Relaxed surfaces of LiSi8Y7 (Pmmn)

Miller indices refer to the conventional cell with roughly a = 4.3 Å, b = 3.8 Å, c = 41.6 Å. A slab's termination, or an adsorbate's site, needn't be the most stable one. Unless it was free, the lattice is the bulk crystal's, which may come from another functional.

A (111) slab (8 Li, 64 Si and 56 Y atoms), relaxed in r2SCAN:
128
Lattice="5.7502 0 0 2.5499 41.7733 0 0 0 26.566" pbc="T T F"
Si 4.976 2.272 7.77
Li 2.25 1.528 7.867
Si 6.392 24.786 7.904
Y 3.482 25.5 7.997
Y 6.354 27.748 8.146
Si 2.197 8.901 8.153
Y 5.038 9.632 8.249
Si 3.516 28.478 8.158
Y 2.164 11.877 8.395
Si 5.075 12.603 8.404
Si 6.384 35.31 8.624
Y 3.464 36.004 8.68
Y 6.267 38.348 8.849
Si 2.201 19.433 8.856
Si 3.4 38.872 8.891
Y 5.046 20.151 8.951
Si 4.979 23.18 9.078
Si 3.666 3.526 9.189
Y 0.777 4.203 9.235
Y 2.099 22.434 9.157
Si 0.78 7.321 9.334
Y 3.668 6.583 9.416
Si 2.093 29.911 9.528
Y 4.958 30.636 9.716
Si 3.655 14.038 9.782
Si 4.967 33.707 9.789
Y 2.08 32.962 9.861
Y 6.521 14.767 9.96
Si 6.536 17.834 10.03
Y 3.654 17.095 10.115
Si 7.86 40.314 10.283
Li 5.093 1.23 10.532
Si 2.27 2.008 10.492
Li 4.816 41.06 10.662
Si 3.696 24.606 10.756
Y 6.556 25.311 10.797
Y 3.684 27.568 10.949
Si 5.253 8.725 11.004
Si 6.571 28.277 11.002
Y 2.361 9.434 11.051
Y 5.243 11.696 11.196
Si 2.38 12.405 11.248
Si 3.706 35.115 11.461
Y 6.565 35.815 11.509
Si 5.267 19.264 11.71
Y 2.39 19.967 11.748
Y 3.703 38.144 11.682
Si 6.586 38.813 11.711
Y 5.277 22.253 11.944
Si 1.048 3.404 12.028
Si 2.403 22.931 12.017
Y 3.93 4.007 12.06
Y 1.086 6.375 12.194
Si 3.959 7.035 12.273
Si 5.282 29.764 12.478
Y 2.414 30.448 12.496
Si 1.091 13.898 12.724
Y 3.975 14.578 12.744
Y 5.291 32.753 12.653
Si 2.413 33.436 12.719
Y 1.103 16.89 12.897
Si 3.978 17.564 12.969
Si 5.306 40.15 13.245
Li 8.172 40.879 13.166
Si 5.544 1.819 13.321
Li 2.678 1.09 13.4
Si 6.872 24.404 13.597
Y 3.997 25.079 13.669
Si 2.687 8.533 13.847
Y 6.875 27.391 13.822
Si 4.009 28.071 13.842
Y 5.559 9.216 13.913
Y 2.685 11.521 14.07
Si 5.568 12.205 14.088
Si 6.891 34.934 14.293
Y 4.014 35.594 14.372
Si 2.697 19.038 14.549
Y 6.92 37.962 14.506
Si 4.051 38.565 14.538
Y 5.573 19.716 14.622
Y 2.709 22.002 14.818
Si 4.264 3.156 14.855
Y 1.396 3.825 14.884
Si 5.583 22.704 14.856
Y 4.285 6.154 15.057
Si 1.394 6.854 15.105
Si 2.72 29.564 15.318
Y 5.607 30.273 15.37
Y 2.739 32.535 15.515
Si 4.278 13.692 15.564
Y 1.416 14.401 15.617
Si 5.597 33.244 15.562
Y 4.293 16.658 15.769
Si 1.403 17.363 15.81
Li 0.284 0.908 15.904
Li 5.757 40.739 16.034
Si 2.83 39.961 16.074
Si 2.99 1.655 16.283
Si 4.314 24.135 16.536
Y 7.196 24.873 16.451
Y 4.329 27.201 16.606
Y 3.019 9.007 16.705
Si 5.883 8.261 16.777
Y 5.892 11.333 16.85
Si 7.195 27.93 16.784
Si 3.007 12.058 17.038
Y 7.182 35.386 17.15
Si 4.32 34.647 17.232
Y 4.323 37.765 17.331
Y 3 19.535 17.409
Si 7.184 38.443 17.377
Si 5.871 18.788 17.487
Y 5.804 21.818 17.615
Si 1.699 3.097 17.675
Y 4.583 3.621 17.717
Si 2.899 22.535 17.71
Y 1.636 5.965 17.886
Si 4.466 6.658 17.942
Si 5.775 29.366 18.162
Y 2.936 30.091 18.171
Y 5.812 32.337 18.317
Si 1.584 13.491 18.408
Y 4.496 14.22 18.42
Si 2.903 33.067 18.413
Y 1.618 16.469 18.569
Si 4.458 17.183 18.662
Li 2.85 40.441 18.699
Si 5.874 39.697 18.796

A (110) slab (8 Li, 64 Si and 56 Y atoms), relaxed in r2SCAN with the first 80 atoms held:
128
Lattice="5.7502 0 0 0 41.6756 0 0 0 29.5831" pbc="T T F"
Si 1.763 3.163 11.935
Y 4.638 3.775 11.935
Y 1.763 6.148 11.935
Si 4.638 6.824 11.935
Si 1.763 13.709 11.935
Y 4.638 14.397 11.935
Y 1.763 16.71 11.935
Si 4.638 17.397 11.935
Si 1.763 24.279 11.935
Y 4.638 24.965 11.935
Y 1.763 27.278 11.935
Si 4.638 27.967 11.935
Si 1.763 34.851 11.935
Y 4.638 35.527 11.935
Y 1.763 37.9 11.935
Si 4.638 38.512 11.935
Li 3.363 0.978 13.363
Si 0.488 1.699 13.363
Si 3.363 8.421 13.363
Y 0.488 9.11 13.363
Y 3.363 11.428 13.363
Si 0.488 12.113 13.363
Si 3.363 18.994 13.363
Y 0.488 19.681 13.363
Y 3.363 21.995 13.363
Si 0.488 22.681 13.363
Si 3.363 29.562 13.363
Y 0.488 30.248 13.363
Y 3.363 32.566 13.363
Si 0.488 33.255 13.363
Si 3.363 39.976 13.363
Li 0.488 40.697 13.363
Si 4.963 3.163 14.792
Y 2.088 3.775 14.792
Y 4.963 6.148 14.792
Si 2.088 6.824 14.792
Si 4.963 13.709 14.792
Y 2.088 14.397 14.792
Y 4.963 16.71 14.792
Si 2.088 17.397 14.792
Si 4.963 24.279 14.792
Y 2.088 24.965 14.792
Y 4.963 27.278 14.792
Si 2.088 27.967 14.792
Si 4.963 34.851 14.792
Y 2.088 35.527 14.792
Y 4.963 37.9 14.792
Si 2.088 38.512 14.792
Li 0.813 0.978 16.22
Si 3.688 1.699 16.22
Si 0.813 8.421 16.22
Y 3.688 9.11 16.22
Y 0.813 11.428 16.22
Si 3.688 12.113 16.22
Si 0.813 18.994 16.22
Y 3.688 19.681 16.22
Y 0.813 21.995 16.22
Si 3.688 22.681 16.22
Si 0.813 29.562 16.22
Y 3.688 30.248 16.22
Y 0.813 32.566 16.22
Si 3.688 33.255 16.22
Si 0.813 39.976 16.22
Li 3.688 40.697 16.22
Si 2.413 3.163 17.648
Y 5.288 3.775 17.648
Y 2.413 6.148 17.648
Si 5.288 6.824 17.648
Si 2.413 13.709 17.648
Y 5.288 14.397 17.648
Y 2.413 16.71 17.648
Si 5.288 17.397 17.648
Si 2.413 24.279 17.648
Y 5.288 24.965 17.648
Y 2.413 27.278 17.648
Si 5.288 27.967 17.648
Si 2.413 34.851 17.648
Y 5.288 35.527 17.648
Y 2.413 37.9 17.648
Si 5.288 38.512 17.648
Li 2.809 0.924 7.906
Si 0.056 1.777 7.856
Si 2.931 39.898 7.856
Li 5.684 40.751 7.906
Si 4.395 3.143 9.073
Y 1.516 3.877 9.105
Y 4.453 6.213 9.123
Si 1.602 6.938 9.102
Si 4.477 34.738 9.102
Y 1.578 35.463 9.123
Y 4.391 37.798 9.105
Si 1.52 38.533 9.073
Si 0.185 8.421 10.409
Si 3.06 33.254 10.409
Si 3 1.722 10.474
Si 3.153 12.198 10.532
Si 0.278 29.478 10.532
Si 0.125 39.954 10.474
Li 0.086 0.979 10.613
Y 3.054 9.168 10.564
Y 0.267 11.471 10.557
Y 3.142 30.205 10.557
Y 0.179 32.507 10.564
Li 2.961 40.696 10.613
Y 1.047 9.074 19.017
Y 3.998 11.383 19.032
Si 3.993 18.969 19.048
Si 1.118 22.706 19.048
Y 1.123 30.292 19.032
Y 3.922 32.601 19.017
Si 3.914 8.337 19.055
Y 1.131 19.697 19.054
Y 4.006 21.978 19.054
Si 1.039 33.338 19.055
Si 1.124 12.124 19.182
Si 3.999 29.552 19.182
Y 2.628 14.364 20.449
Y 5.503 27.311 20.449
Si 5.474 13.641 20.488
Y 5.584 16.676 20.464
Y 2.709 24.999 20.464
Si 2.598 28.035 20.488
Si 2.704 17.43 20.603
Si 5.58 24.246 20.603
Y 4.202 19.698 21.843
Y 1.327 21.978 21.843
Si 1.296 18.974 21.886
Si 4.171 22.701 21.886

A (010) slab (6 Li, 48 Si and 42 Y atoms), relaxed in r2SCAN:
96
Lattice="4.2898 0 0 0 41.6756 0 0 0 24.8728" pbc="T T F"
Y 1.072 6.397 7.517
Si 3.217 8.444 7.519
Si 1.072 13.647 7.538
Y 3.217 11.598 7.56
Y 1.072 16.848 7.581
Si 3.217 18.892 7.56
Y 3.217 22.096 7.606
Si 1.072 24.14 7.586
Y 1.072 27.348 7.632
Si 3.217 29.383 7.612
Si 3.217 39.66 7.614
Si 1.072 3.521 7.7
Y 3.217 32.584 7.661
Si 1.072 34.618 7.651
Y 1.072 37.803 7.658
Li 3.217 0.847 7.967
Si 1.072 1.833 9.355
Li 1.072 40.645 9.445
Y 3.217 3.941 9.544
Si 3.217 7.04 9.458
Y 1.072 9.246 9.472
Si 1.072 12.248 9.48
Y 3.217 14.48 9.476
Si 3.217 17.49 9.499
Y 1.072 19.726 9.5
Si 1.072 22.735 9.524
Y 3.217 24.972 9.526
Si 3.217 27.983 9.552
Y 1.072 30.223 9.558
Si 1.072 33.218 9.587
Y 3.217 35.468 9.569
Si 3.217 38.467 9.64
Si 1.072 3.119 11.395
Y 1.072 6.233 11.352
Si 3.217 8.51 11.441
Y 3.217 11.504 11.418
Y 1.072 16.751 11.436
Li 3.217 0.997 11.454
Si 1.072 13.785 11.458
Si 3.217 19.028 11.482
Y 3.217 21.995 11.461
Si 1.072 24.274 11.507
Y 1.072 27.242 11.485
Si 3.217 29.523 11.533
Y 3.217 32.498 11.522
Si 3.217 39.932 11.516
Si 1.072 34.801 11.566
Y 1.072 37.848 11.552
Y 3.217 3.828 13.321
Si 3.217 6.874 13.307
Si 1.072 12.152 13.34
Si 1.072 1.744 13.357
Y 1.072 9.177 13.351
Y 3.217 14.433 13.388
Si 3.217 17.401 13.365
Y 1.072 19.681 13.412
Si 1.072 22.648 13.39
Y 3.217 24.925 13.437
Si 3.217 27.89 13.415
Si 1.072 33.166 13.432
Li 1.072 40.678 13.419
Y 1.072 30.172 13.455
Y 3.217 35.442 13.521
Si 3.217 38.557 13.478
Si 1.072 3.209 15.232
Y 1.072 6.208 15.304
Si 3.217 8.458 15.286
Y 3.217 11.452 15.315
Si 1.072 13.693 15.321
Y 1.072 16.704 15.347
Si 3.217 18.941 15.349
Y 1.072 37.734 15.329
Li 3.217 1.031 15.428
Y 3.217 21.95 15.372
Si 1.072 24.185 15.373
Y 1.072 27.195 15.397
Si 3.217 29.428 15.393
Y 3.217 32.43 15.401
Si 1.072 34.636 15.415
Si 3.217 39.842 15.518
Li 1.072 40.829 16.906
Y 3.217 3.873 17.215
Si 3.217 7.058 17.222
Y 1.072 9.092 17.212
Y 3.217 14.328 17.24
Si 3.217 38.155 17.173
Si 1.072 2.016 17.258
Si 1.072 12.292 17.261
Si 3.217 17.536 17.286
Y 1.072 19.58 17.267
Si 1.072 22.783 17.312
Y 3.217 24.828 17.291
Si 3.217 28.029 17.335
Y 1.072 30.078 17.313
Si 1.072 33.232 17.354
Y 3.217 35.278 17.356
